Relaxed structures from a DFT study of these cases:
- Pt (Fm-3m)
- pseudomorphic Pt on Rh(100)

They can include metastable forms and reference structures, such as a clean host or a free molecule. Learned potentials proposed many of the starting structures, and made any amorphous part.

Whole layers (PtRh9), relaxed in r2SCAN+rVV10 with the first 2 atoms held:
10
Lattice="2.6787 0 0 0 2.6787 0 0 0 37.2" pbc="T T F"
Rh 0 0 2
Rh 1.339 1.339 3.894
Rh 0 0 5.778
Rh 1.339 1.339 7.688
Rh 0 0 9.575
Rh 1.339 1.339 11.462
Rh 0 0 13.359
Rh 1.339 1.339 15.267
Rh 0 0 17.131
Pt 1.339 1.339 19.061

Whole layers (PtRh9), relaxed in PBEsol with the first 2 atoms held:
10
Lattice="2.673 0 0 0 2.673 0 0 0 37.1215" pbc="T T F"
Rh 0 0 1.996
Rh 1.337 1.337 3.886
Rh 0 0 5.766
Rh 1.337 1.337 7.67
Rh 0 0 9.555
Rh 1.337 1.337 11.439
Rh 0 0 13.331
Rh 1.337 1.337 15.234
Rh 0 0 17.097
Pt 1.337 1.337 19.014

Whole layers (PtRh9), relaxed in rev-vdW-DF2 with the first 2 atoms held:
10
Lattice="2.6953 0 0 0 2.6953 0 0 0 37.4306" pbc="T T F"
Rh 0 0 2.012
Rh 1.348 1.348 3.918
Rh 0 0 5.815
Rh 1.348 1.348 7.735
Rh 0 0 9.635
Rh 1.348 1.348 11.535
Rh 0 0 13.443
Rh 1.348 1.348 15.363
Rh 0 0 17.239
Pt 1.348 1.348 19.182

Whole layers (PtRh9), relaxed in RPBE with the first 2 atoms held:
10
Lattice="2.725 0 0 0 2.725 0 0 0 37.8443" pbc="T T F"
Rh 0 0 2.035
Rh 1.363 1.363 3.961
Rh 0 0 5.877
Rh 1.363 1.363 7.819
Rh 0 0 9.74
Rh 1.363 1.363 11.66
Rh 0 0 13.589
Rh 1.363 1.363 15.531
Rh 0 0 17.426
Pt 1.363 1.363 19.384

Whole layers (Pt2Rh9), relaxed in r2SCAN+rVV10 with the first 2 atoms held:
11
Lattice="2.6787 0 0 0 2.6787 0 0 0 37.2" pbc="T T F"
Rh 0 0 2
Rh 1.339 1.339 3.894
Rh 0 0 5.779
Rh 1.339 1.339 7.688
Rh 2.678 2.678 9.577
Rh 1.339 1.339 11.464
Rh 2.678 2.678 13.361
Rh 1.338 1.338 15.264
Rh 2.678 2.678 17.135
Pt 1.338 1.338 19.099
Pt 2.677 2.677 21.135

Whole layers (Pt2Rh9), relaxed in PBEsol with the first 2 atoms held:
11
Lattice="2.673 0 0 0 2.673 0 0 0 37.1215" pbc="T T F"
Rh 0 0 1.996
Rh 1.337 1.337 3.886
Rh 0.001 0.001 5.765
Rh 1.339 1.339 7.668
Rh 0.003 0.003 9.552
Rh 1.34 1.34 11.435
Rh 0.005 0.005 13.328
Rh 1.342 1.342 15.225
Rh 0.006 0.006 17.093
Pt 1.343 1.343 19.053
Pt 0.007 0.007 21.076

Whole layers (Pt2Rh9), relaxed in rev-vdW-DF2 with the first 2 atoms held:
11
Lattice="2.6953 0 0 0 2.6953 0 0 0 37.4306" pbc="T T F"
Rh 0 0 2.012
Rh 1.348 1.348 3.918
Rh 0 0 5.814
Rh 1.347 1.347 7.733
Rh 0 0 9.633
Rh 1.347 1.347 11.532
Rh 0 0 13.44
Rh 1.347 1.347 15.353
Rh 2.695 2.695 17.237
Pt 1.347 1.347 19.214
Pt 2.695 2.695 21.268

Whole layers (Pt2Rh9), relaxed in RPBE with the first 2 atoms held:
11
Lattice="2.725 0 0 0 2.725 0 0 0 37.8443" pbc="T T F"
Rh 0 0 2.035
Rh 1.363 1.363 3.961
Rh 0.001 0.001 5.876
Rh 1.364 1.364 7.817
Rh 0.002 0.002 9.738
Rh 1.365 1.365 11.657
Rh 0.004 0.004 13.587
Rh 1.367 1.367 15.521
Rh 0.004 0.004 17.425
Pt 1.367 1.367 19.421
Pt 0.005 0.005 21.486

Whole layers (Pt3Rh9), relaxed in r2SCAN+rVV10 with the first 2 atoms held:
12
Lattice="2.6787 0 0 0 2.6787 0 0 0 37.2" pbc="T T F"
Rh 0 0 2
Rh 1.339 1.339 3.894
Rh 0.001 0.001 5.779
Rh 1.341 1.341 7.689
Rh 0.002 0.002 9.578
Rh 1.342 1.342 11.466
Rh 0.002 0.002 13.364
Rh 1.342 1.342 15.266
Rh 0.003 0.003 17.134
Pt 1.343 1.343 19.108
Pt 0.005 0.005 21.18
Pt 1.346 1.346 23.208

Whole layers (Pt3Rh9), relaxed in PBEsol with the first 2 atoms held:
12
Lattice="2.673 0 0 0 2.673 0 0 0 37.1215" pbc="T T F"
Rh 0 0 1.996
Rh 1.337 1.337 3.886
Rh 0 0 5.766
Rh 1.336 1.336 7.67
Rh 0 0 9.555
Rh 1.336 1.336 11.44
Rh 0 0 13.333
Rh 1.336 1.336 15.23
Rh 0 0 17.096
Pt 1.336 1.336 19.064
Pt 0 0 21.129
Pt 1.337 1.337 23.146

Whole layers (Pt3Rh9), relaxed in rev-vdW-DF2 with the first 2 atoms held:
12
Lattice="2.6953 0 0 0 2.6953 0 0 0 37.4306" pbc="T T F"
Rh 0 0 2.012
Rh 1.348 1.348 3.918
Rh 0 0 5.814
Rh 1.348 1.348 7.733
Rh 0 0 9.634
Rh 1.348 1.348 11.534
Rh 0.001 0.001 13.443
Rh 1.348 1.348 15.355
Rh 0.001 0.001 17.236
Pt 1.349 1.349 19.224
Pt 0.002 0.002 21.312
Pt 1.35 1.35 23.358

Whole layers (Pt3Rh9), relaxed in RPBE with the first 2 atoms held:
12
Lattice="2.725 0 0 0 2.725 0 0 0 37.8443" pbc="T T F"
Rh 0 0 2.035
Rh 1.363 1.363 3.961
Rh 0 0 5.877
Rh 1.363 1.363 7.818
Rh 0.001 0.001 9.74
Rh 1.363 1.363 11.662
Rh 0.001 0.001 13.591
Rh 1.364 1.364 15.525
Rh 0.001 0.001 17.426
Pt 1.364 1.364 19.433
Pt 0.002 0.002 21.538
Pt 1.365 1.365 23.596

Whole layers (PtRh9, net moment 0.7 μB), relaxed in r2SCAN+rVV10 with the first 2 atoms held:
10
Lattice="2.6787 0 0 0 2.6787 0 0 0 37.2" pbc="T T F"
Rh 0 0 2
Rh 1.339 1.339 3.894
Rh 0 0 5.78
Rh 1.339 1.339 7.687
Rh 0 0 9.576
Rh 1.339 1.339 11.467
Rh 0 0 13.366
Rh 1.339 1.339 15.242
Pt 0 0 17.231
Rh 1.339 1.339 19.173

Whole layers (PtRh9), relaxed in PBEsol with the first 2 atoms held:
10
Lattice="2.673 0 0 0 2.673 0 0 0 37.1215" pbc="T T F"
Rh 0 0 1.996
Rh 1.337 1.337 3.886
Rh 0 0 5.767
Rh 1.337 1.337 7.67
Rh 0 0 9.555
Rh 1.337 1.337 11.442
Rh 0 0 13.336
Rh 1.337 1.337 15.214
Pt 0 0 17.187
Rh 1.337 1.337 19.094

Whole layers (PtRh9), relaxed in rev-vdW-DF2 with the first 2 atoms held:
10
Lattice="2.6953 0 0 0 2.6953 0 0 0 37.4306" pbc="T T F"
Rh 0 0 2.012
Rh 1.348 1.348 3.918
Rh 0 0 5.815
Rh 1.348 1.348 7.733
Rh 0 0 9.634
Rh 1.348 1.348 11.536
Rh 0 0 13.446
Rh 1.348 1.348 15.339
Pt 0 0 17.332
Rh 1.348 1.348 19.265

Whole layers (PtRh9), relaxed in RPBE with the first 2 atoms held:
10
Lattice="2.725 0 0 0 2.725 0 0 0 37.8443" pbc="T T F"
Rh 0 0 2.035
Rh 1.363 1.363 3.961
Rh 0 0 5.878
Rh 1.363 1.363 7.818
Rh 0 0 9.74
Rh 1.363 1.363 11.663
Rh 0 0 13.594
Rh 1.363 1.363 15.508
Pt 0 0 17.519
Rh 1.363 1.363 19.466
